Relaxed structures from a DFT study of the ligand transfer F* + Si(CH3)4 → CH3* + SiF(CH3)3, which hands CH3 to a top Zr atom (originally bonded to 6 F) on β-ZrF4(100)

They can include metastable forms and reference structures, such as a clean host or a free molecule. Learned potentials proposed many of the starting structures, and made any amorphous part.

A slab (C4F128H12SiZr32), relaxed in r2SCAN+rVV10 with the first 54 atoms held:
177
Lattice="12.5928 0 0 3.1541 12.1914 0 0 0 32.5" pbc="T T F"
F 8.293 0.229 6.013
F 3.203 1.425 6
F 3.574 6.325 6.014
F 11.076 7.521 6
F 10.513 4.226 6.604
F 6.764 6.041 6.618
F 5.794 10.322 6.604
F 14.638 12.137 6.617
F 1.495 4.386 6.896
F 9.369 10.482 6.896
F 5.878 0.895 7.079
F 13.751 6.991 7.079
F 4.005 3.724 7.285
F 11.879 9.819 7.285
Zr 4.113 1.719 7.613
Zr 2.83 5.574 7.57
Zr 11.987 7.815 7.613
Zr 10.704 11.67 7.57
F 10.845 2.102 8.087
F 6.126 8.197 8.088
F 8.74 5.354 8.188
F 4.021 11.45 8.188
F 11.486 5.972 8.32
F 6.767 12.068 8.32
F 4.787 5.819 8.4
F 12.66 11.915 8.4
Zr 11.532 0.152 8.48
Zr 10.416 4.125 8.471
Zr 6.812 6.248 8.48
Zr 5.697 10.221 8.471
F 7.436 0.999 9.049
F 2.662 2.151 9
F 2.717 7.094 9.049
F 10.536 8.247 9.001
F 0.376 1.393 9.327
F 5.309 2.244 9.284
F 8.855 3.015 9.265
F 12.305 3.808 9.312
F 6.688 4.335 9.289
F 8.249 7.488 9.327
F 13.182 8.34 9.285
F 4.135 9.111 9.265
F 7.586 9.904 9.312
F 14.561 10.431 9.289
F 2.225 4.56 9.396
F 10.1 10.656 9.396
F 10.72 0.757 10.428
Zr 7.088 2.545 10.386
Zr 1.327 2.974 10.4
F 10.132 5.055 10.414
F 6.001 6.853 10.428
Zr 2.369 8.641 10.386
Zr 9.201 9.069 10.4
F 5.413 11.15 10.414
F 6.21 0.949 11.434
F 1.83 1.191 11.448
F 8.64 1.643 11.487
F 3.091 3.335 11.489
F 8.03 4.057 11.459
F 13.382 4.648 11.534
F 14.079 7.057 11.453
F 9.707 7.292 11.451
F 3.922 7.74 11.489
F 10.969 9.443 11.495
F 3.309 10.15 11.46
F 8.68 10.734 11.547
F 12.281 2.46 11.562
F 5.626 3.476 11.554
F 7.562 8.557 11.569
F 13.495 9.57 11.558
Zr 9.38 5.393 12.345
Zr 4.662 11.484 12.344
F 12.213 0.097 12.365
Zr 10.606 1.467 12.366
F 10.293 3.492 12.385
F 7.492 6.196 12.365
Zr 5.889 7.559 12.368
F 5.57 9.58 12.393
F 5.089 5.685 12.741
F 11.384 5.689 12.781
F 6.67 11.776 12.771
F 12.967 11.779 12.757
F 4.599 1.787 13.136
F 2.686 5.17 13.104
Zr 4.299 3.817 13.168
Zr 13.398 5.98 13.16
F 12.484 7.883 13.184
Zr 12.175 9.911 13.176
F 10.567 11.282 13.151
Zr 8.684 12.09 13.154
F 6.9 1.285 13.95
F 1.511 0.654 13.961
F 9.295 1.797 13.97
F 13.091 4.036 14.025
F 8.613 4.336 14.013
F 9.367 6.754 13.976
F 2.191 7.325 13.992
F 4.572 7.873 13.976
F 10.519 8.948 14.027
F 8.35 10.153 14.048
F 3.898 10.427 14.024
F 11.805 1.868 14.073
F 2.671 2.835 14.054
F 6.205 3.661 14.078
F 7.083 7.947 14.102
F 14.11 9.736 14.062
F 4.877 0.21 15.092
Zr 0.977 2.303 15.132
Zr 7.816 2.735 15.124
F 4.138 4.63 15.09
F 12.737 6.252 15.109
Zr 8.848 8.422 15.145
Zr 3.098 8.808 15.118
F 12.062 10.684 15.117
F 9.587 3.163 16.111
F 4.895 9.274 16.081
F 0.193 0.663 16.194
F 8.222 0.926 16.169
F 2.599 1.452 16.235
F 6.071 2.218 16.229
F 3.525 7.058 16.246
F 10.527 7.596 16.195
F 13.918 8.298 16.194
F 1.877 3.889 16.254
F 8.187 6.789 16.317
F 9.77 10.01 16.25
F 12.159 3.054 16.46
F 7.381 4.277 16.472
F 7.466 9.141 16.496
F 2.686 10.301 16.538
Zr 4.5 1.118 17.042
Zr 3.348 5.125 17.046
Zr 12.371 7.202 17.044
Zr 11.232 11.237 17.05
F 6.756 11.443 17.101
F 11.401 5.373 17.186
F 5.401 5.584 17.158
F 13.293 11.812 17.192
F 4.085 3.182 17.345
F 14.082 6.048 17.418
F 11.984 9.3 17.38
F 9.374 12.16 17.434
Zr 10.711 3.453 17.944
Zr 7.302 5.761 17.926
Zr 5.92 9.67 17.911
Zr 15.201 11.833 17.911
F 9.135 4.86 18.214
F 6.473 7.611 18.227
F 4.565 11.405 18.207
F 11.809 1.56 18.462
F 9.335 2.276 18.563
F 4.302 8.943 18.641
F 4.276 1.086 18.906
F 3.458 5.214 18.917
F 12.207 7.212 18.923
F 11.359 11.35 18.918
H 9.739 6.896 19.128
H 8.521 8.223 19.317
F 6.982 10.006 19.448
F 11.527 4.039 19.544
F 6.688 4.868 19.468
F 14.695 11.034 19.531
C 8.951 7.321 19.746
H 8.178 6.586 20.014
H 11.622 9.036 20.595
H 10.26 10.104 20.945
C 10.803 9.223 21.291
H 11.427 5.995 21.395
Si 9.682 7.749 21.463
H 9.94 5.366 22.106
C 10.596 6.24 22.06
H 7.641 8.977 22.144
H 11.244 9.47 22.261
C 8.225 8.152 22.558
H 7.559 7.294 22.676
H 11.002 6.401 23.061
H 8.559 8.45 23.555

A slab (C4F128H12SiZr32), relaxed in r2SCAN+rVV10 with the first 54 atoms held:
177
Lattice="12.5928 0 0 3.1541 12.1914 0 0 0 32.5" pbc="T T F"
F 8.293 0.229 6.013
F 3.203 1.425 6
F 3.574 6.325 6.014
F 11.076 7.521 6
F 10.513 4.226 6.604
F 6.764 6.041 6.618
F 5.794 10.322 6.604
F 14.638 12.137 6.617
F 1.495 4.386 6.896
F 9.369 10.482 6.896
F 5.878 0.895 7.079
F 13.751 6.991 7.079
F 4.005 3.724 7.285
F 11.879 9.819 7.285
Zr 4.113 1.719 7.613
Zr 2.83 5.574 7.57
Zr 11.987 7.815 7.613
Zr 10.704 11.67 7.57
F 10.845 2.102 8.087
F 6.126 8.197 8.088
F 8.74 5.354 8.188
F 4.021 11.45 8.188
F 11.486 5.972 8.32
F 6.767 12.068 8.32
F 4.787 5.819 8.4
F 12.66 11.915 8.4
Zr 11.532 0.152 8.48
Zr 10.416 4.125 8.471
Zr 6.812 6.248 8.48
Zr 5.697 10.221 8.471
F 7.436 0.999 9.049
F 2.662 2.151 9
F 2.717 7.094 9.049
F 10.536 8.247 9.001
F 0.376 1.393 9.327
F 5.309 2.244 9.284
F 8.855 3.015 9.265
F 12.305 3.808 9.312
F 6.688 4.335 9.289
F 8.249 7.488 9.327
F 13.182 8.34 9.285
F 4.135 9.111 9.265
F 7.586 9.904 9.312
F 14.561 10.431 9.289
F 2.225 4.56 9.396
F 10.1 10.656 9.396
F 10.72 0.757 10.428
Zr 7.088 2.545 10.386
Zr 1.327 2.974 10.4
F 10.132 5.055 10.414
F 6.001 6.853 10.428
Zr 2.369 8.641 10.386
Zr 9.201 9.069 10.4
F 5.413 11.15 10.414
F 6.209 0.953 11.437
F 1.83 1.192 11.447
F 14.078 7.05 11.437
F 9.705 7.289 11.448
F 8.641 1.645 11.492
F 3.088 3.34 11.503
F 8.03 4.055 11.461
F 13.389 4.645 11.535
F 3.92 7.739 11.492
F 10.967 9.437 11.495
F 3.311 10.151 11.46
F 8.672 10.738 11.539
F 12.28 2.461 11.565
F 5.625 3.477 11.559
F 7.56 8.556 11.564
F 13.499 9.57 11.559
Zr 9.381 5.39 12.344
Zr 4.662 11.486 12.344
F 12.212 0.098 12.364
Zr 10.607 1.465 12.367
F 10.291 3.488 12.391
F 7.492 6.193 12.363
Zr 5.886 7.561 12.366
F 5.57 9.583 12.391
F 5.089 5.687 12.749
F 12.964 11.782 12.749
F 11.388 5.684 12.774
F 6.668 11.781 12.77
F 4.606 1.789 13.15
F 2.688 5.174 13.131
F 10.562 11.274 13.129
Zr 4.304 3.819 13.18
Zr 13.403 5.988 13.151
F 12.479 7.885 13.163
Zr 12.175 9.914 13.176
Zr 8.682 12.086 13.153
F 1.51 0.661 13.964
F 6.91 1.263 13.959
F 9.302 1.789 13.984
F 13.087 4.033 14.024
F 8.615 4.334 14.024
F 9.378 6.754 13.96
F 2.194 7.361 13.952
F 4.583 7.886 13.986
F 10.533 8.944 14.044
F 8.358 10.142 14.033
F 3.894 10.433 14.023
F 11.805 1.854 14.083
F 2.68 2.843 14.072
F 6.218 3.653 14.078
F 7.084 7.954 14.08
F 14.093 9.753 14.075
F 4.866 0.188 15.091
Zr 0.975 2.31 15.136
Zr 7.82 2.719 15.124
F 4.166 4.637 15.109
F 12.755 6.267 15.09
Zr 8.844 8.409 15.129
Zr 3.096 8.818 15.123
F 12.035 10.717 15.108
F 9.58 3.184 16.13
F 4.857 9.292 16.125
F 0.235 0.659 16.237
F 8.223 0.943 16.21
F 2.6 1.478 16.242
F 6.057 2.197 16.202
F 8.114 6.764 16.235
F 3.496 7.045 16.214
F 10.486 7.571 16.204
F 13.919 8.288 16.189
F 1.868 3.913 16.256
F 9.744 9.992 16.256
F 12.159 3.03 16.468
F 7.362 4.226 16.518
F 7.433 9.134 16.465
F 15.225 10.31 16.529
Zr 4.489 1.119 17.042
Zr 12.353 7.205 17.03
Zr 3.335 5.139 17.053
F 11.432 5.346 17.077
Zr 11.209 11.226 17.053
F 6.718 11.459 17.121
F 5.393 5.712 17.21
F 13.263 11.799 17.211
F 4.106 3.208 17.329
F 11.982 9.297 17.335
F 9.357 12.149 17.428
F 14.067 6.061 17.454
Zr 10.718 3.532 17.947
Zr 7.309 5.736 17.908
Zr 5.998 9.621 17.949
Zr 15.176 11.83 17.911
F 9.226 5.137 18.231
F 4.494 11.214 18.237
F 11.665 1.558 18.436
F 6.961 7.651 18.442
F 9.236 2.55 18.644
F 4.523 8.613 18.621
F 4.286 1.125 18.905
F 3.462 5.192 18.921
F 12.028 7.187 18.877
F 11.324 11.294 18.921
F 11.663 4.082 19.483
F 6.809 4.925 19.523
F 6.912 10.156 19.504
F 14.668 11.065 19.547
H 14.408 7.215 19.759
C 2.079 7.62 20.737
H 3.169 7.65 20.792
H 14.304 8.648 20.791
H 1.406 4.402 20.894
H 11.655 6.283 21.225
H 2.921 4.643 21.765
C 1.839 4.77 21.828
Si 13.956 6.559 22.109
C 12.089 6.692 22.139
H 11.76 7.729 22.233
H 1.472 4.131 22.635
H 11.675 6.134 22.983
C 2.057 7.161 23.743
H 3.145 7.076 23.768
H 14.397 8.211 23.91
H 14.253 6.586 24.583

A slab (C4F128H12SiZr32), relaxed in r2SCAN+rVV10 with the first 54 atoms held:
177
Lattice="12.5928 0 0 3.1541 12.1914 0 0 0 32.5" pbc="T T F"
F 8.293 0.229 6.013
F 3.203 1.425 6
F 3.574 6.325 6.014
F 11.076 7.521 6
F 10.513 4.226 6.604
F 6.764 6.041 6.618
F 5.794 10.322 6.604
F 14.638 12.137 6.617
F 1.495 4.386 6.896
F 9.369 10.482 6.896
F 5.878 0.895 7.079
F 13.751 6.991 7.079
F 4.005 3.724 7.285
F 11.879 9.819 7.285
Zr 4.113 1.719 7.613
Zr 2.83 5.574 7.57
Zr 11.987 7.815 7.613
Zr 10.704 11.67 7.57
F 10.845 2.102 8.087
F 6.126 8.197 8.088
F 8.74 5.354 8.188
F 4.021 11.45 8.188
F 11.486 5.972 8.32
F 6.767 12.068 8.32
F 4.787 5.819 8.4
F 12.66 11.915 8.4
Zr 11.532 0.152 8.48
Zr 10.416 4.125 8.471
Zr 6.812 6.248 8.48
Zr 5.697 10.221 8.471
F 7.436 0.999 9.049
F 2.662 2.151 9
F 2.717 7.094 9.049
F 10.536 8.247 9.001
F 0.376 1.393 9.327
F 5.309 2.244 9.284
F 8.855 3.015 9.265
F 12.305 3.808 9.312
F 6.688 4.335 9.289
F 8.249 7.488 9.327
F 13.182 8.34 9.285
F 4.135 9.111 9.265
F 7.586 9.904 9.312
F 14.561 10.431 9.289
F 2.225 4.56 9.396
F 10.1 10.656 9.396
F 10.72 0.757 10.428
Zr 7.088 2.545 10.386
Zr 1.327 2.974 10.4
F 10.132 5.055 10.414
F 6.001 6.853 10.428
Zr 2.369 8.641 10.386
Zr 9.201 9.069 10.4
F 5.413 11.15 10.414
F 6.209 0.952 11.438
F 1.83 1.192 11.447
F 14.081 7.05 11.439
F 9.704 7.288 11.448
F 8.64 1.644 11.491
F 3.089 3.34 11.5
F 8.03 4.055 11.46
F 13.39 4.644 11.537
F 3.921 7.74 11.491
F 10.964 9.437 11.498
F 3.31 10.151 11.461
F 8.672 10.739 11.538
F 12.281 2.46 11.565
F 5.624 3.476 11.557
F 7.561 8.557 11.564
F 13.496 9.572 11.556
Zr 9.381 5.39 12.344
Zr 4.662 11.486 12.344
F 12.212 0.097 12.366
Zr 10.607 1.465 12.367
F 10.291 3.488 12.39
F 7.492 6.194 12.364
Zr 5.887 7.56 12.367
F 5.57 9.583 12.39
F 5.089 5.687 12.748
F 12.962 11.782 12.749
F 11.388 5.684 12.772
F 6.668 11.78 12.771
F 2.688 5.174 13.13
F 10.562 11.27 13.136
F 4.606 1.789 13.151
Zr 4.302 3.818 13.177
Zr 13.402 5.987 13.154
F 12.481 7.884 13.158
Zr 12.176 9.913 13.176
Zr 8.682 12.084 13.153
F 1.508 0.662 13.964
F 6.91 1.264 13.957
F 9.302 1.79 13.982
F 13.083 4.037 14.029
F 8.614 4.336 14.021
F 9.38 6.754 13.963
F 2.192 7.355 13.96
F 4.583 7.887 13.984
F 8.361 10.136 14.031
F 3.898 10.433 14.025
F 11.804 1.857 14.084
F 2.675 2.843 14.066
F 6.219 3.655 14.075
F 7.084 7.952 14.082
F 10.542 8.938 14.056
F 14.098 9.75 14.068
F 4.865 0.185 15.089
Zr 0.973 2.311 15.136
Zr 7.819 2.722 15.122
F 4.165 4.634 15.106
F 12.745 6.272 15.092
Zr 8.846 8.406 15.133
Zr 3.098 8.818 15.122
F 12.045 10.715 15.109
F 9.58 3.191 16.125
F 4.859 9.289 16.129
F 0.232 0.661 16.234
F 8.225 0.945 16.204
F 2.6 1.476 16.237
F 6.053 2.197 16.196
F 8.109 6.76 16.235
F 3.5 7.049 16.213
F 10.479 7.572 16.228
F 13.917 8.295 16.191
F 1.87 3.906 16.254
F 9.745 9.997 16.251
F 12.157 3.031 16.477
F 7.358 4.222 16.518
F 7.437 9.131 16.471
F 15.229 10.316 16.521
Zr 4.488 1.118 17.039
Zr 3.336 5.138 17.049
Zr 12.359 7.21 17.041
Zr 11.207 11.23 17.046
F 11.433 5.354 17.11
F 6.719 11.455 17.116
F 5.392 5.713 17.199
F 13.265 11.799 17.211
F 4.106 3.207 17.329
F 11.975 9.3 17.348
F 14.077 6.06 17.431
F 9.353 12.152 17.421
Zr 7.301 5.734 17.908
Zr 15.178 11.83 17.907
Zr 10.711 3.527 17.954
Zr 5.997 9.625 17.952
F 9.215 5.129 18.239
F 4.499 11.226 18.234
F 11.663 1.549 18.446
F 6.949 7.649 18.444
F 9.225 2.532 18.624
F 4.514 8.632 18.634
F 4.282 1.121 18.902
F 3.458 5.204 18.917
F 12.143 7.193 18.901
F 11.314 11.32 18.911
F 11.63 4.06 19.506
F 6.779 4.918 19.513
F 6.92 10.164 19.503
F 14.678 11.02 19.527
H 12.75 9.493 20.48
H 9.759 0.435 20.858
H 11.054 9.508 20.958
H 8.058 0.458 21.31
C 12.077 9.456 21.338
C 9.07 0.325 21.699
H 12.205 8.482 21.817
H 9.268 1.139 22.401
H 14.896 10.757 22.355
Si 12.424 10.852 22.538
C 14.178 10.695 23.176
H 10.183 10.819 23.609
H 14.336 9.738 23.68
H 14.417 11.488 23.888
C 11.214 10.741 23.964
H 11.31 9.79 24.493
H 11.375 11.542 24.689

A slab (CF127H3Zr32), relaxed in r2SCAN+rVV10 with the first 54 atoms held:
163
Lattice="12.5928 0 0 3.1541 12.1914 0 0 0 32.5" pbc="T T F"
F 8.293 0.229 6.013
F 3.203 1.425 6
F 3.574 6.325 6.014
F 11.076 7.521 6
F 10.513 4.226 6.604
F 6.764 6.041 6.618
F 5.794 10.322 6.604
F 14.638 12.137 6.618
F 1.495 4.386 6.896
F 9.369 10.482 6.896
F 5.878 0.895 7.079
F 13.751 6.991 7.079
F 4.005 3.724 7.285
F 11.879 9.819 7.285
Zr 4.113 1.719 7.613
Zr 2.83 5.574 7.57
Zr 11.987 7.815 7.613
Zr 10.704 11.67 7.57
F 10.845 2.102 8.087
F 6.126 8.197 8.088
F 8.74 5.354 8.188
F 4.021 11.45 8.188
F 11.486 5.972 8.32
F 6.767 12.068 8.32
F 4.787 5.819 8.4
F 12.66 11.915 8.4
Zr 11.532 0.152 8.48
Zr 10.416 4.125 8.471
Zr 6.812 6.248 8.48
Zr 5.697 10.221 8.471
F 7.436 0.999 9.049
F 2.662 2.151 9
F 2.717 7.094 9.049
F 10.536 8.247 9.001
F 0.376 1.393 9.327
F 5.309 2.244 9.284
F 8.855 3.015 9.265
F 12.305 3.808 9.312
F 6.688 4.335 9.289
F 8.249 7.488 9.327
F 13.182 8.34 9.285
F 4.135 9.111 9.265
F 7.586 9.904 9.312
F 14.561 10.431 9.289
F 2.225 4.56 9.396
F 10.1 10.656 9.396
F 10.72 0.757 10.428
Zr 7.088 2.545 10.386
Zr 1.327 2.974 10.4
F 10.132 5.055 10.414
F 6.001 6.853 10.428
Zr 2.369 8.641 10.386
Zr 9.201 9.069 10.4
F 5.413 11.15 10.414
F 6.184 0.964 11.445
F 14.088 7.043 11.427
F 9.706 7.29 11.444
F 1.835 1.195 11.456
F 8.636 1.639 11.493
F 3.117 3.347 11.459
F 8.03 4.053 11.459
F 13.395 4.631 11.549
F 3.923 7.739 11.489
F 10.954 9.443 11.512
F 3.316 10.148 11.459
F 8.67 10.748 11.531
F 12.283 2.456 11.572
F 5.628 3.465 11.568
F 7.56 8.559 11.562
F 13.501 9.58 11.558
Zr 9.381 5.391 12.339
Zr 4.662 11.484 12.347
F 12.208 0.091 12.357
Zr 10.608 1.462 12.368
F 10.291 3.483 12.387
F 7.498 6.196 12.354
Zr 5.887 7.561 12.366
F 5.576 9.587 12.396
F 5.1 5.684 12.759
F 11.384 5.685 12.755
F 6.67 11.784 12.796
F 12.959 11.782 12.752
F 2.698 5.207 13.104
Zr 13.395 5.997 13.149
F 12.471 7.885 13.1
F 10.559 11.263 13.149
F 4.595 1.79 13.24
Zr 4.291 3.818 13.163
Zr 12.176 9.913 13.185
Zr 8.687 12.08 13.158
F 6.932 1.286 13.918
F 2.563 2.88 13.908
F 1.483 0.631 13.977
F 9.32 1.789 13.99
F 8.617 4.341 14.016
F 9.387 6.764 13.958
F 2.169 7.362 13.97
F 4.569 7.882 13.975
F 8.374 10.09 13.989
F 3.883 10.415 14.016
F 11.824 1.838 14.095
F 6.218 3.674 14.076
F 13.051 4.106 14.076
F 7.072 7.939 14.082
F 10.585 8.928 14.116
F 14.073 9.736 14.087
F 4.999 0.103 15.122
Zr 0.992 2.327 15.121
Zr 7.812 2.725 15.108
F 4.121 4.556 15.108
F 12.695 6.353 15.076
Zr 8.84 8.401 15.135
Zr 3.097 8.81 15.128
F 12.042 10.749 15.12
F 2.809 1.533 16.003
F 9.568 3.194 16.111
F 4.847 9.258 16.136
F 8.219 0.941 16.214
F 6.052 2.196 16.181
F 8.067 6.752 16.204
F 3.502 7.01 16.187
F 1.884 3.846 16.292
F 10.432 7.57 16.286
F 13.955 8.302 16.25
F 9.719 10.019 16.253
F 0.501 0.776 16.41
F 12.122 3.055 16.418
F 7.357 4.214 16.522
F 7.426 9.137 16.46
F 15.23 10.371 16.465
Zr 4.508 1.112 17.044
Zr 12.355 7.218 17.034
Zr 3.34 5.121 17.065
F 11.441 5.369 17.109
Zr 11.185 11.226 17.053
F 6.7 11.469 17.093
F 5.387 5.703 17.191
F 11.961 9.292 17.311
F 13.237 11.743 17.292
F 4.133 3.215 17.396
F 14.065 6.028 17.388
F 9.364 12.171 17.495
Zr 10.698 3.544 17.925
Zr 7.301 5.735 17.901
Zr 5.991 9.624 17.947
Zr 15.169 11.849 17.894
F 9.225 5.179 18.215
F 4.488 11.152 18.209
F 11.557 1.573 18.372
F 6.971 7.649 18.436
F 9.177 2.616 18.628
F 4.541 8.585 18.647
F 4.188 1.108 18.895
F 3.444 5.255 18.931
F 12.209 7.223 18.906
F 11.292 11.229 18.931
F 11.639 4.058 19.476
F 6.789 4.923 19.513
F 6.931 10.162 19.488
H 14.91 10.046 19.899
C 14.836 11.143 19.92
H 13.823 11.418 20.238
H 15.554 11.504 20.66
